Relaxed structures: P63/mmc V2AlC(0001) on P42/mnm CoGa3(111)

9 cells of V2AlC(0001) on 1 of CoGa3(111), with [2-1-10] along [1-10]; the film is strained by +3.0% and +0.9% in the plane and −1.2% along its normal. The learned potential PET-MAD placed the film on the substrate, for up to three pairs of terminations. DFT then relaxed up to 6 Å on each side of the interface, with the rest of the substrate held and the rest of the film rigid, and the same atoms of each slab alone.

The interface (18 Al, 18 C, 16 Co, 48 Ga and 36 V atoms), relaxed in r2SCAN+rVV10:
136
Lattice="8.7128 0 0 4.3564 7.7046 0 0 0 40.32" pbc="T T F"
Ga 2.978 3.406 7.287
Ga 5.737 3.4 7.284
Co 4.356 1.476 7.45
Ga 8.711 6.752 7.604
Ga 2.122 0.796 7.729
Ga 6.587 0.796 7.73
Ga 8.716 2.71 8.048
Co 7.433 4.719 8.19
Co 9.991 4.72 8.191
Co 8.713 0.437 8.712
Ga 5.699 6.135 8.796
Ga 11.726 6.136 8.785
Ga 4.354 1.726 9.694
Ga 2.162 3.498 9.888
Ga 6.552 3.492 9.886
Ga 8.713 5.337 10.05
Ga 1.367 0.911 10.621
Ga 7.342 0.909 10.62
Co 4.357 6.61 10.955
Ga 4.359 4.308 11.391
Ga 6.53 6.138 11.606
Ga 10.894 6.136 11.602
Co 3.004 2.285 11.674
Co 5.712 2.285 11.674
Ga 4.359 0.281 11.908
Co 8.713 5.691 12.337
Ga 7.393 3.648 12.575
Ga 10.032 3.648 12.575
Ga 4.356 7.015 13.283
Ga 2.178 1.074 13.452
Ga 6.535 1.074 13.452
Ga 4.356 2.838 13.62
Ga 7.393 6.205 14.328
Ga 10.032 6.205 14.328
Co 8.713 4.162 14.567
Ga 8.713 1.867 15.036
Ga 2.178 3.695 15.248
Ga 6.535 3.695 15.248
Co 5.708 7.547 15.248
Co 11.717 7.547 15.248
Ga 4.364 5.491 15.432
Co 4.353 3.162 15.929
Ga 2.972 1.159 16.335
Ga 5.758 1.169 16.347
Ga 8.71 4.839 16.705
Ga 6.247 6.394 17.233
Ga 11.174 6.401 17.229
Ga 8.711 0.523 17.38
Ga 2.949 3.568 17.888
Ga 5.777 3.559 17.882
Co 4.357 1.7 18.247
Ga 8.709 7.104 18.195
Ga 8.709 2.82 18.302
Co 7.385 5.014 18.638
Co 10.042 5.011 18.627
Co 8.703 0.788 19.985
Ga 2.742 0.947 20.037
Ga 5.959 0.94 20.043
Ga 5.72 6.148 20.041
Ga 11.705 6.152 20.033
Ga 4.361 3.226 20.236
Ga 7.236 3.275 20.303
Ga 10.187 3.289 20.303
Ga 8.724 5.908 20.369
V 1.44 0.008 22.191
V 7.262 0.004 22.191
V 4.35 5.097 22.186
V 7.231 5.093 22.233
V 10.189 5.088 22.237
V 8.71 7.7 22.242
V 2.91 2.533 22.293
V 5.803 2.53 22.295
V 8.713 2.494 22.285
C 1.458 1.671 23.346
C 7.253 1.669 23.347
C 2.919 4.248 23.334
C 8.709 4.24 23.319
C 5.79 4.25 23.33
C 4.354 6.81 23.265
C 7.249 6.819 23.293
C 10.169 6.82 23.296
C 4.354 1.679 23.37
V 2.899 0.802 24.433
V 5.807 0.801 24.435
V 8.71 0.795 24.411
V 4.356 3.402 24.441
V 7.263 3.398 24.436
V 10.162 3.395 24.437
V 5.801 5.966 24.403
V 8.71 5.958 24.406
V 11.621 5.964 24.401
Al 2.898 2.513 26.563
Al 5.803 2.513 26.563
Al 8.707 2.513 26.563
Al 4.351 5.081 26.563
Al 7.255 5.081 26.563
Al 10.159 5.081 26.563
Al 5.803 7.649 26.563
Al 8.707 7.649 26.563
Al 11.611 7.649 26.563
V 2.898 0.811 28.698
V 5.803 0.811 28.698
V 8.707 0.811 28.698
V 4.35 3.379 28.698
V 7.255 3.379 28.698
V 10.159 3.379 28.698
V 5.803 5.948 28.698
V 8.707 5.948 28.698
V 11.611 5.948 28.698
C 1.446 1.671 29.804
C 4.35 1.671 29.804
C 7.254 1.671 29.804
C 2.898 4.239 29.804
C 5.802 4.239 29.804
C 8.706 4.239 29.804
C 4.35 6.807 29.804
C 7.254 6.807 29.804
C 10.159 6.807 29.804
V 2.899 2.527 30.906
V 5.803 2.527 30.906
V 8.707 2.527 30.906
V 4.351 5.095 30.906
V 7.255 5.095 30.906
V 10.159 5.095 30.906
V 5.803 7.663 30.906
V 8.707 7.663 30.906
V 11.611 7.663 30.906
Al 2.9 0.824 33.092
Al 5.804 0.824 33.092
Al 8.708 0.824 33.092
Al 4.352 3.392 33.092
Al 7.256 3.392 33.092
Al 10.161 3.392 33.092
Al 5.804 5.96 33.092
Al 8.708 5.96 33.092
Al 11.613 5.96 33.092

The slab of P42/mnm CoGa3(111) alone (16 Co and 48 Ga atoms), relaxed in r2SCAN+rVV10:
64
Lattice="8.7128 0 0 4.3564 7.7046 0 0 0 26.88" pbc="T T F"
Ga 2.978 3.406 6.564
Ga 5.737 3.4 6.561
Co 4.356 1.476 6.728
Ga 8.711 6.752 6.881
Ga 2.122 0.796 7.006
Ga 6.587 0.796 7.008
Ga 8.716 2.71 7.326
Co 7.433 4.719 7.467
Co 9.991 4.72 7.468
Co 8.713 0.437 7.989
Ga 5.699 6.135 8.074
Ga 11.726 6.136 8.062
Ga 4.354 1.726 8.972
Ga 2.162 3.498 9.165
Ga 6.552 3.492 9.163
Ga 8.713 5.337 9.327
Ga 1.367 0.911 9.899
Ga 7.342 0.909 9.898
Co 4.357 6.61 10.232
Ga 4.359 4.308 10.668
Ga 6.53 6.138 10.884
Ga 10.894 6.136 10.88
Co 3.004 2.285 10.952
Co 5.712 2.285 10.951
Ga 4.359 0.281 11.185
Co 8.713 5.691 11.614
Ga 7.393 3.648 11.852
Ga 10.032 3.648 11.852
Ga 4.356 7.015 12.561
Ga 2.178 1.074 12.729
Ga 6.535 1.074 12.729
Ga 4.356 2.838 12.897
Ga 7.393 6.205 13.606
Ga 10.032 6.205 13.606
Co 8.713 4.162 13.844
Ga 8.713 1.867 14.314
Ga 2.178 3.695 14.526
Ga 6.535 3.695 14.526
Co 5.708 7.547 14.526
Co 11.717 7.547 14.526
Ga 4.362 5.521 14.776
Co 4.354 3.198 15.239
Ga 3.015 1.197 15.581
Ga 5.721 1.208 15.594
Ga 8.709 4.522 16.162
Ga 6.57 6.354 16.324
Ga 10.858 6.363 16.328
Ga 8.713 0.344 16.499
Ga 2.982 3.715 17.189
Ga 5.742 3.703 17.192
Co 4.356 1.73 17.612
Ga 8.709 7.112 18.024
Co 7.39 5.092 18.083
Co 10.039 5.089 18.076
Ga 8.718 2.974 18.399
Ga 2.231 1.266 18.557
Ga 6.487 1.278 18.567
Co 8.716 0.637 18.735
Ga 11.767 6.407 18.939
Ga 5.663 6.407 18.951
Ga 4.362 3.021 19.689
Ga 10.827 3.89 20.046
Ga 6.605 3.896 20.054
Ga 8.719 5.23 20.216

The strained slab of P63/mmc V2AlC(0001) alone (18 Al, 18 C and 36 V atoms), relaxed in r2SCAN+rVV10:
72
Lattice="8.7128 0 0 4.3564 7.7046 0 0 0 24" pbc="T T F"
V 2.907 2.551 6.585
V 5.811 2.55 6.585
V 8.715 2.55 6.585
V 4.359 5.119 6.585
V 7.263 5.119 6.585
V 10.168 5.119 6.585
V 5.811 7.687 6.585
V 8.715 7.687 6.585
V 11.62 7.687 6.585
C 1.458 1.691 7.595
C 4.362 1.691 7.595
C 7.267 1.691 7.595
C 2.91 4.26 7.595
C 5.815 4.26 7.595
C 8.719 4.26 7.595
C 4.362 6.828 7.595
C 7.267 6.828 7.595
C 10.171 6.828 7.595
V 2.909 0.832 8.724
V 5.814 0.832 8.724
V 8.718 0.832 8.724
V 4.362 3.4 8.724
V 7.266 3.4 8.724
V 10.17 3.4 8.724
V 5.814 5.969 8.724
V 8.718 5.969 8.724
V 11.622 5.969 8.724
Al 2.907 2.529 10.875
Al 5.811 2.529 10.875
Al 8.715 2.529 10.875
Al 4.359 5.097 10.875
Al 7.263 5.097 10.875
Al 10.167 5.097 10.875
Al 5.811 7.665 10.875
Al 8.715 7.665 10.875
Al 11.619 7.665 10.875
V 2.906 0.828 13.01
V 5.811 0.828 13.01
V 8.715 0.828 13.01
V 4.359 3.396 13.01
V 7.263 3.396 13.01
V 10.167 3.396 13.01
V 5.811 5.964 13.01
V 8.715 5.964 13.01
V 11.619 5.964 13.01
C 1.454 1.687 14.115
C 4.358 1.687 14.115
C 7.263 1.687 14.115
C 2.906 4.255 14.115
C 5.81 4.255 14.115
C 8.715 4.255 14.115
C 4.358 6.823 14.115
C 7.263 6.823 14.115
C 10.167 6.823 14.115
V 2.907 2.543 15.217
V 5.811 2.543 15.217
V 8.715 2.543 15.217
V 4.359 5.112 15.217
V 7.263 5.112 15.217
V 10.168 5.112 15.217
V 5.811 7.68 15.217
V 8.715 7.68 15.217
V 11.62 7.68 15.217
Al 2.908 0.841 17.404
Al 5.812 0.841 17.404
Al 8.717 0.841 17.404
Al 4.36 3.409 17.404
Al 7.264 3.409 17.404
Al 10.169 3.409 17.404
Al 5.812 5.977 17.404
Al 8.717 5.977 17.404
Al 11.621 5.977 17.404

The interface (18 Al, 18 C, 16 Co, 48 Ga and 36 V atoms), relaxed in r2SCAN+rVV10:
136
Lattice="8.7128 0 0 4.3564 7.7046 0 0 0 40.32" pbc="T T F"
Ga 8.714 4.557 7.034
Ga 6.515 5.869 7.362
Ga 10.911 5.872 7.367
Ga 4.358 7.01 7.71
Ga 3.014 3.401 8.416
Ga 5.692 3.403 8.415
Co 4.356 1.49 8.646
Ga 2.126 0.841 8.892
Ga 6.581 0.842 8.893
Ga 8.71 6.824 8.86
Ga 8.713 2.726 9.296
Co 7.403 4.747 9.329
Co 10.024 4.746 9.328
Co 8.711 0.424 9.851
Ga 5.713 6.111 10.181
Ga 11.705 6.115 10.181
Ga 4.354 1.813 10.88
Ga 2.138 3.502 11.069
Ga 6.572 3.499 11.067
Ga 8.714 5.341 11.217
Ga 1.36 0.933 11.798
Ga 7.349 0.934 11.799
Co 4.356 6.63 12.154
Ga 4.356 4.33 12.633
Co 3.005 2.306 12.845
Co 5.708 2.306 12.845
Ga 6.535 6.158 12.845
Ga 10.891 6.158 12.845
Ga 4.356 0.281 13.056
Co 8.713 5.691 13.526
Ga 7.393 3.648 13.765
Ga 10.032 3.648 13.765
Ga 4.356 7.015 14.473
Ga 2.178 1.074 14.641
Ga 6.535 1.074 14.641
Ga 4.356 2.838 14.81
Ga 7.393 6.205 15.518
Ga 10.032 6.205 15.518
Co 8.7 4.175 15.806
Ga 8.702 1.861 16.096
Co 5.72 7.545 16.422
Co 11.709 7.557 16.421
Ga 2.167 3.72 16.483
Ga 6.502 3.785 16.572
Ga 4.329 5.558 16.796
Co 4.31 3.252 17.105
Ga 2.978 1.203 17.482
Ga 5.809 1.332 17.478
Ga 8.706 4.509 18.183
Ga 6.635 6.212 18.183
Ga 10.671 6.422 18.196
Ga 8.748 0.466 18.337
Co 4.392 1.754 19.258
Ga 3.061 3.728 19.299
Co 10.037 5.139 20.105
Ga 5.602 3.564 20.182
Co 7.462 5.105 20.185
Ga 8.708 7.196 20.215
Ga 6.385 1.135 20.338
Ga 2.423 1.29 20.378
Ga 8.805 3.066 20.376
Ga 11.867 6.416 20.53
Co 8.754 0.77 20.576
Ga 5.689 6.473 20.55
V 4.421 2.011 22.312
V 2.936 4.641 22.425
V 8.761 4.66 22.438
V 1.414 2.038 22.541
V 7.359 2.058 22.512
V 5.877 4.669 22.494
V 7.29 7.145 22.498
V 10.225 7.149 22.477
V 4.394 7.211 22.605
C 4.403 0.345 23.515
C 2.959 2.896 23.463
C 5.837 2.904 23.504
C 1.516 0.345 23.616
C 7.274 0.354 23.6
C 8.746 2.949 23.612
C 4.391 5.443 23.587
C 7.309 5.482 23.591
C 10.221 5.468 23.56
V 2.977 1.218 24.64
V 5.824 1.216 24.645
V 4.388 3.733 24.626
V 10.23 3.774 24.648
V 8.746 1.223 24.701
V 7.283 3.773 24.665
V 5.845 6.322 24.706
V 8.763 6.343 24.66
V 11.655 6.32 24.69
Al 1.497 2.074 26.805
Al 4.402 2.074 26.805
Al 7.306 2.074 26.805
Al 2.949 4.642 26.805
Al 5.854 4.642 26.805
Al 8.758 4.642 26.805
Al 4.402 7.21 26.805
Al 7.306 7.21 26.805
Al 10.21 7.21 26.805
V 2.949 1.207 28.939
V 5.853 1.207 28.939
V 8.758 1.207 28.939
V 4.401 3.776 28.939
V 7.306 3.776 28.939
V 10.21 3.776 28.939
V 5.853 6.344 28.939
V 8.758 6.344 28.939
V 11.662 6.344 28.939
C 1.497 0.348 30.045
C 4.401 0.348 30.045
C 7.305 0.348 30.045
C 2.949 2.916 30.045
C 5.853 2.916 30.045
C 8.757 2.916 30.045
C 4.401 5.484 30.045
C 7.305 5.484 30.045
C 10.21 5.484 30.045
V 1.497 2.06 31.147
V 4.402 2.06 31.147
V 7.306 2.06 31.147
V 2.95 4.628 31.147
V 5.854 4.628 31.147
V 8.758 4.628 31.147
V 4.402 7.196 31.147
V 7.306 7.196 31.147
V 10.21 7.196 31.147
Al 2.951 1.194 33.334
Al 5.855 1.194 33.334
Al 8.759 1.194 33.334
Al 4.403 3.763 33.334
Al 7.307 3.763 33.334
Al 10.211 3.763 33.334
Al 5.855 6.331 33.334
Al 8.759 6.331 33.334
Al 11.664 6.331 33.334

The slab of P42/mnm CoGa3(111) alone (16 Co and 48 Ga atoms), relaxed in r2SCAN+rVV10:
64
Lattice="8.7128 0 0 4.3564 7.7046 0 0 0 26.88" pbc="T T F"
Ga 8.714 4.557 6.555
Ga 6.515 5.869 6.884
Ga 10.911 5.872 6.888
Ga 4.358 7.01 7.231
Ga 3.014 3.401 7.937
Ga 5.692 3.403 7.936
Co 4.356 1.49 8.167
Ga 2.126 0.841 8.413
Ga 6.581 0.842 8.415
Ga 8.71 6.824 8.382
Ga 8.713 2.726 8.818
Co 10.024 4.746 8.85
Co 7.403 4.747 8.851
Co 8.711 0.424 9.372
Ga 5.713 6.111 9.703
Ga 11.705 6.115 9.702
Ga 4.354 1.813 10.402
Ga 2.138 3.502 10.591
Ga 6.572 3.499 10.589
Ga 8.714 5.341 10.738
Ga 1.36 0.933 11.319
Ga 7.349 0.934 11.32
Co 4.356 6.63 11.675
Ga 4.356 4.33 12.154
Co 3.005 2.306 12.366
Co 5.708 2.306 12.366
Ga 6.535 6.158 12.366
Ga 10.891 6.158 12.366
Ga 4.356 0.281 12.578
Co 8.713 5.691 13.048
Ga 7.393 3.648 13.286
Ga 10.032 3.648 13.286
Ga 4.356 7.015 13.994
Ga 2.178 1.074 14.163
Ga 6.535 1.074 14.163
Ga 4.356 2.838 14.331
Ga 7.393 6.205 15.039
Ga 10.032 6.205 15.039
Co 8.715 4.154 15.294
Ga 8.715 1.847 15.637
Ga 2.197 3.735 16.018
Ga 6.523 3.738 16.028
Co 5.717 7.569 15.953
Co 11.712 7.57 15.953
Ga 4.365 5.542 16.212
Co 4.359 3.244 16.69
Ga 3.002 1.238 16.996
Ga 5.732 1.242 17.013
Ga 8.711 4.508 17.59
Ga 6.578 6.414 17.772
Ga 10.867 6.399 17.768
Ga 8.713 0.394 17.921
Co 4.353 1.698 18.903
Ga 3.013 3.703 18.87
Ga 5.716 3.691 18.879
Co 7.438 5.135 19.444
Co 9.992 5.131 19.44
Ga 8.718 7.144 19.624
Ga 2.227 1.375 19.948
Ga 6.5 1.366 19.919
Co 8.724 0.646 20.137
Ga 8.709 3.093 20.069
Ga 5.767 6.477 20.367
Ga 11.651 6.495 20.372

The interface (18 Al, 18 C, 16 Co, 48 Ga and 36 V atoms), relaxed in r2SCAN+rVV10:
136
Lattice="8.7128 0 0 4.3564 7.7046 0 0 0 40.32" pbc="T T F"
Ga 11.1 5.875 7.137
Ga 4.627 7.025 7.172
Ga 2.943 3.297 7.928
Ga 5.686 3.435 8.012
Co 4.355 1.458 8.169
Ga 2.112 0.735 8.287
Ga 8.624 6.745 8.313
Ga 6.567 0.794 8.42
Ga 8.684 2.721 8.806
Co 7.403 4.726 8.931
Co 10.021 4.725 8.852
Co 8.69 0.421 9.419
Ga 5.714 6.1 9.678
Ga 11.714 6.103 9.755
Ga 4.364 1.742 10.409
Ga 2.156 3.467 10.583
Ga 6.569 3.474 10.624
Ga 8.729 5.33 10.767
Ga 1.371 0.919 11.3
Ga 7.346 0.918 11.343
Co 4.36 6.606 11.699
Ga 4.351 4.293 12.12
Co 2.996 2.278 12.386
Co 5.713 2.282 12.403
Ga 10.899 6.148 12.406
Ga 6.53 6.152 12.385
Ga 4.356 0.281 12.598
Co 8.713 5.691 13.068
Ga 7.393 3.648 13.306
Ga 10.032 3.648 13.306
Ga 4.356 7.015 14.014
Ga 2.178 1.074 14.182
Ga 6.535 1.074 14.182
Ga 4.356 2.838 14.351
Ga 7.393 6.205 15.059
Ga 10.032 6.205 15.059
Co 8.713 4.162 15.297
Ga 8.713 1.862 15.71
Ga 2.207 3.728 15.867
Ga 6.514 3.724 15.886
Co 5.718 7.573 15.998
Co 11.709 7.569 15.996
Ga 4.363 5.585 16.286
Co 4.355 3.257 16.617
Ga 2.993 1.216 17.014
Ga 5.741 1.221 17.033
Ga 8.708 4.61 17.657
Ga 10.851 6.459 17.85
Ga 6.583 6.465 17.854
Ga 8.71 0.512 18.006
Ga 2.877 3.697 18.439
Ga 5.833 3.69 18.449
Co 4.353 1.684 18.863
Co 7.373 5.144 19.566
Co 10.052 5.143 19.56
Ga 8.712 7.033 19.981
Ga 2.514 0.969 20.21
Ga 6.193 0.97 20.215
Co 8.708 0.824 20.288
Ga 7.484 3.038 20.367
Ga 9.947 3.042 20.373
Ga 5.606 6.343 20.372
Ga 11.819 6.342 20.371
Ga 4.342 3.411 20.479
V 4.358 1.664 22.308
V 2.848 4.31 22.33
V 5.866 4.309 22.322
V 8.709 4.322 22.329
V 7.272 6.835 22.353
V 10.158 6.831 22.351
V 1.424 1.669 22.458
V 7.294 1.671 22.459
V 4.359 6.888 22.486
C 2.909 2.571 23.432
C 5.802 2.572 23.428
C 4.354 5.12 23.43
C 8.712 2.603 23.488
C 7.269 5.144 23.462
C 10.152 5.141 23.464
C 5.836 7.689 23.518
C 8.712 7.702 23.454
C 11.588 7.689 23.516
V 4.354 3.424 24.532
V 8.711 5.996 24.547
V 2.925 0.867 24.571
V 5.785 0.869 24.569
V 8.711 0.863 24.607
V 7.241 3.441 24.565
V 10.176 3.441 24.563
V 5.811 5.969 24.577
V 11.612 5.973 24.576
Al 1.454 1.732 26.704
Al 4.358 1.732 26.704
Al 7.263 1.732 26.704
Al 2.906 4.3 26.704
Al 5.811 4.3 26.704
Al 8.715 4.3 26.704
Al 4.358 6.868 26.704
Al 7.263 6.868 26.704
Al 10.167 6.868 26.704
V 2.906 0.865 28.839
V 5.81 0.865 28.839
V 8.715 0.865 28.839
V 4.358 3.433 28.839
V 7.262 3.433 28.839
V 10.167 3.433 28.839
V 5.81 6.002 28.839
V 8.715 6.002 28.839
V 11.619 6.002 28.839
C 1.454 0.006 29.944
C 4.358 0.006 29.944
C 7.262 0.006 29.944
C 2.906 2.574 29.944
C 5.81 2.574 29.944
C 8.714 2.574 29.944
C 4.358 5.142 29.944
C 7.262 5.142 29.944
C 10.166 5.142 29.944
V 1.454 1.718 31.046
V 4.359 1.718 31.046
V 7.263 1.718 31.046
V 2.906 4.286 31.046
V 5.811 4.286 31.046
V 8.715 4.286 31.046
V 4.359 6.854 31.046
V 7.263 6.854 31.046
V 10.167 6.854 31.046
Al 2.908 0.852 33.233
Al 5.812 0.852 33.233
Al 8.716 0.852 33.233
Al 4.36 3.421 33.233
Al 7.264 3.421 33.233
Al 10.168 3.421 33.233
Al 5.812 5.989 33.233
Al 8.716 5.989 33.233
Al 11.62 5.989 33.233

The slab of P42/mnm CoGa3(111) alone (16 Co and 48 Ga atoms), relaxed in r2SCAN+rVV10:
64
Lattice="8.7128 0 0 4.3564 7.7046 0 0 0 28" pbc="T T F"
Ga 11.1 5.875 7.033
Ga 4.627 7.025 7.069
Ga 2.943 3.297 7.824
Ga 5.686 3.435 7.908
Co 4.355 1.458 8.066
Ga 2.112 0.735 8.183
Ga 8.624 6.745 8.209
Ga 6.567 0.794 8.316
Ga 8.684 2.721 8.702
Co 10.021 4.725 8.748
Co 7.403 4.726 8.827
Co 8.69 0.421 9.315
Ga 5.714 6.1 9.574
Ga 11.714 6.103 9.651
Ga 4.364 1.742 10.305
Ga 2.156 3.467 10.479
Ga 6.569 3.474 10.52
Ga 8.729 5.33 10.663
Ga 1.371 0.919 11.196
Ga 7.346 0.918 11.239
Co 4.36 6.606 11.595
Ga 4.351 4.293 12.016
Co 2.996 2.278 12.282
Co 5.713 2.282 12.299
Ga 10.899 6.148 12.302
Ga 6.53 6.152 12.281
Ga 4.356 0.281 12.494
Co 8.713 5.691 12.964
Ga 7.393 3.648 13.202
Ga 10.032 3.648 13.202
Ga 4.356 7.015 13.91
Ga 2.178 1.074 14.079
Ga 6.535 1.074 14.079
Ga 4.356 2.838 14.247
Ga 7.393 6.205 14.955
Ga 10.032 6.205 14.955
Co 8.713 4.162 15.194
Ga 8.708 1.848 15.582
Ga 2.181 3.7 15.832
Ga 6.531 3.697 15.829
Co 5.729 7.572 15.898
Co 11.699 7.568 15.898
Ga 4.365 5.554 16.122
Co 4.352 3.214 16.523
Ga 2.994 1.219 16.986
Ga 5.723 1.214 16.983
Ga 8.711 4.55 17.555
Ga 6.589 6.405 17.701
Ga 10.862 6.397 17.708
Ga 8.711 0.456 17.872
Ga 2.983 3.743 18.401
Ga 5.75 3.725 18.384
Co 4.357 1.756 18.895
Co 10.095 5.118 19.449
Co 7.325 5.123 19.451
Ga 8.708 7.127 19.544
Ga 2.229 1.515 20.016
Ga 6.481 1.49 19.975
Co 8.709 0.787 20.107
Ga 8.709 3.18 20.053
Ga 5.75 6.646 20.318
Ga 11.677 6.633 20.328
Ga 5.627 4.004 20.907
Ga 3.047 3.974 20.956
